Relaxed surfaces of Ba4O3 (Pm-3m)

Miller indices refer to the conventional cell with roughly a = 5.5 Å. A slab's termination, or an adsorbate's site, needn't be the most stable one. Unless it was free, the lattice is the bulk crystal's, which may come from another functional.

A (100) slab (12 Ba and 9 O atoms), relaxed in r2SCAN+rVV10 with the first 7 atoms held:
21
Lattice="5.5365 0 0 0 5.5365 0 0 0 29.6414" pbc="T T F"
O 0 0 13.437
Ba 2.768 0 13.437
Ba 0 2.768 13.437
Ba 0 0 16.205
O 2.768 0 16.205
O 0 2.768 16.205
Ba 2.768 2.768 16.205
Ba 2.768 0 7.888
Ba 0 2.768 7.888
O 0 0 8.088
O 2.768 0 10.478
O 0 2.768 10.478
Ba 2.768 2.768 10.617
Ba 0 0 10.665
Ba 2.768 0 19.026
Ba 0 2.768 19.026
O 0 0 19.095
O 2.768 0 21.582
O 0 2.768 21.582
Ba 0 0 21.762
Ba 2.768 2.768 22.067

A (100) slab (24 Ba and 18 O atoms), relaxed in r2SCAN+rVV10:
42
Lattice="5.5365 0 0 0 11.0731 0 0 0 32.4096" pbc="T T F"
Ba 2.768 0.154 7.794
Ba 0 8.303 7.782
O 0 10.616 8.045
O 2.768 0.252 10.291
Ba 2.768 2.975 10.426
O 0 8.144 10.408
Ba 0 0.13 10.528
Ba 2.768 8.124 10.478
Ba 0 5.446 10.775
O 0 2.814 10.964
O 2.768 5.597 11.03
Ba 2.768 0.055 13.327
O 0 5.542 13.425
Ba 0 8.328 13.366
O 0 11.036 13.41
Ba 0 2.752 13.488
Ba 2.768 5.542 13.565
O 2.768 0.022 15.99
Ba 0 0.008 16.146
O 0 8.32 16.055
Ba 2.768 8.324 16.142
Ba 2.768 2.788 16.268
Ba 0 5.544 16.264
O 0 2.783 16.354
O 2.768 5.559 16.419
Ba 2.768 0.006 18.844
Ba 0 8.288 18.921
O 0 0.006 18.984
Ba 0 2.791 19.043
O 0 5.499 19
Ba 2.768 5.592 19.083
O 2.768 0.061 21.38
O 0 8.351 21.446
Ba 0 10.983 21.635
Ba 2.768 2.588 21.931
Ba 0 5.666 21.882
O 0 2.607 22.001
Ba 2.768 8.512 21.983
O 2.768 5.788 22.118
O 0 5.08 24.364
Ba 0 2.767 24.628
Ba 2.768 5.691 24.616

A (210) slab (40 Ba and 30 O atoms), relaxed in r2SCAN+rVV10 with the first 20 atoms held:
70
Lattice="11.0731 0 0 0 12.3801 0 0 0 28.1801" pbc="T T F"
O 0 0 12.852
Ba 2.768 0 12.852
O 5.537 0 12.852
Ba 8.305 0 12.852
Ba 0 6.19 12.852
Ba 5.537 6.19 12.852
O 0 3.714 14.09
Ba 2.768 3.714 14.09
O 5.537 3.714 14.09
Ba 8.305 3.714 14.09
Ba 0 9.904 14.09
O 2.768 9.904 14.09
Ba 5.537 9.904 14.09
O 8.305 9.904 14.09
Ba 0 1.238 15.328
Ba 5.537 1.238 15.328
O 0 7.428 15.328
Ba 2.768 7.428 15.328
O 5.537 7.428 15.328
Ba 8.305 7.428 15.328
Ba 2.594 8.828 7.411
Ba 11.013 3.328 7.845
Ba 7.968 0.796 8.333
Ba 3.476 1.215 8.857
O 0.89 9.414 8.86
O 10.339 1.398 9.141
Ba 5.836 7.237 9.247
O 3.212 7.286 9.238
Ba 10.681 7.26 9.192
O 5.831 1.015 9.488
O 8.322 6.918 9.917
O 0.056 4.694 9.985
Ba 2.914 4.901 9.977
Ba 0.03 11.342 10.022
Ba 8.154 4.49 10.151
O 5.548 5.01 10.562
Ba 5.587 11.053 10.571
O 2.886 2.145 11.154
Ba 2.54 8.739 11.222
Ba 11.066 2.422 11.51
Ba 5.566 2.493 11.622
O 5.641 8.609 11.552
Ba 8.363 8.707 11.65
O 11.023 8.46 11.769
O 8.339 2.518 11.995
O 2.803 4.91 16.185
O 5.486 11.348 16.411
Ba 2.826 11.101 16.53
Ba 0.03 4.936 16.558
O 0.105 11.199 16.628
Ba 5.53 5.006 16.67
O 8.422 5.283 17.026
Ba 8.076 11.069 16.958
O 0.011 2.418 17.619
Ba 0.05 8.755 17.609
Ba 2.618 2.938 18.029
Ba 8.45 2.527 18.203
O 5.592 2.734 18.196
Ba 5.566 8.467 18.158
O 2.786 0.511 18.263
O 0.295 6.413 18.692
O 8.748 0.142 18.942
Ba 0.3 0.191 18.933
Ba 5.144 0.168 18.988
O 4.802 6.03 19.039
Ba 9.013 6.213 19.323
O 6.427 10.394 19.32
Ba 2.431 6.632 19.847
Ba 5.477 4.1 20.335
Ba 8.13 10.981 20.769

A (310) slab (48 Ba and 36 O atoms), relaxed in r2SCAN+rVV10 with the first 34 atoms held:
84
Lattice="11.0731 0 0 0 17.5081 0 0 0 26.3049" pbc="T T F"
Ba 0 7.003 11.402
O 2.768 7.003 11.402
Ba 5.537 7.003 11.402
O 8.305 7.003 11.402
Ba 0 15.757 11.402
Ba 5.537 15.757 11.402
O 0 4.377 12.277
Ba 2.768 4.377 12.277
O 5.537 4.377 12.277
Ba 8.305 4.377 12.277
O 0 13.131 12.277
Ba 2.768 13.131 12.277
O 5.537 13.131 12.277
Ba 8.305 13.131 12.277
Ba 0 1.751 13.152
O 2.768 1.751 13.152
Ba 5.537 1.751 13.152
O 8.305 1.751 13.152
Ba 0 10.505 13.152
Ba 5.537 10.505 13.152
O 0 7.879 14.028
Ba 2.768 7.879 14.028
O 5.537 7.879 14.028
Ba 8.305 7.879 14.028
O 0 16.633 14.028
Ba 2.768 16.633 14.028
O 5.537 16.633 14.028
Ba 8.305 16.633 14.028
Ba 0 5.252 14.903
Ba 5.537 5.252 14.903
Ba 0 14.006 14.903
O 2.768 14.006 14.903
Ba 5.537 14.006 14.903
O 8.305 14.006 14.903
Ba 11.037 8.366 7.842
Ba 0.02 17.034 8.028
Ba 3.231 14.498 8.322
Ba 8.05 14.287 8.413
Ba 3.176 6.145 8.709
Ba 8.058 6.119 8.744
O 2.224 16.619 8.727
O 10.763 6.166 8.953
O 5.517 5.764 9.133
O 10.426 14.835 9.077
O 5.579 14.506 9.16
Ba 5.555 3.281 9.604
Ba 11.042 3.612 9.592
Ba 0.003 12.349 9.647
Ba 5.497 12.057 9.734
O 8.253 12.198 9.889
O 2.718 12.281 9.882
O 11.059 9.518 10.078
O 10.93 0.89 10.323
Ba 8.242 9.629 10.261
Ba 2.794 9.658 10.263
Ba 2.825 0.781 10.356
Ba 8.271 0.909 10.612
O 5.572 0.941 10.788
O 5.505 9.676 10.866
O 11.041 11.334 15.438
O 0.036 2.561 15.517
Ba 2.735 2.593 15.693
Ba 8.362 2.721 15.949
O 5.393 2.612 15.982
Ba 2.705 11.38 16.044
Ba 8.33 11.352 16.041
O 5.523 11.492 16.227
O 8.255 8.729 16.423
O 2.717 8.811 16.416
Ba 11.034 8.953 16.571
Ba 0.019 0.221 16.701
Ba 5.539 8.661 16.658
Ba 5.505 17.397 16.713
O 0.042 6.504 17.145
O 4.889 6.175 17.228
O 11.054 15.245 17.171
O 5.226 14.844 17.352
O 7.76 4.391 17.578
Ba 2.522 14.891 17.561
Ba 8.712 14.865 17.596
Ba 2.514 6.723 17.891
Ba 8.767 6.511 17.983
Ba 5.556 3.976 18.277
Ba 5.5 12.644 18.463

A (111) slab (16 Ba and 12 O atoms), relaxed in r2SCAN+rVV10 with the first 10 atoms held:
28
Lattice="7.8299 0 0 3.9149 6.7809 0 0 0 28.5861" pbc="T T F"
O 1.957 1.13 12.695
O 5.872 1.13 12.695
O 3.915 4.521 12.695
Ba 0 0 14.293
Ba 3.915 0 14.293
Ba 1.957 3.39 14.293
Ba 5.872 3.39 14.293
O 7.83 2.26 15.891
O 5.872 5.651 15.891
O 9.787 5.651 15.891
Ba 4.584 0.622 7.813
Ba 3.744 4.255 7.764
O 5.355 2.769 8.883
O 2.223 3.712 9.513
Ba 7.788 2.64 9.763
O 7.765 6.721 9.92
Ba 3.919 2.343 11.133
Ba 9.8 5.775 11.128
Ba 5.698 6.008 11.067
Ba 7.708 4.46 17.423
Ba 5.965 1.056 17.463
Ba 3.892 4.668 17.483
Ba 1.977 1.159 18.023
O 5.709 3.303 18.603
O 4.139 0.199 19.175
O 2.24 3.497 19.183
Ba 4.446 2.57 20.491
Ba 9.014 5.215 20.652
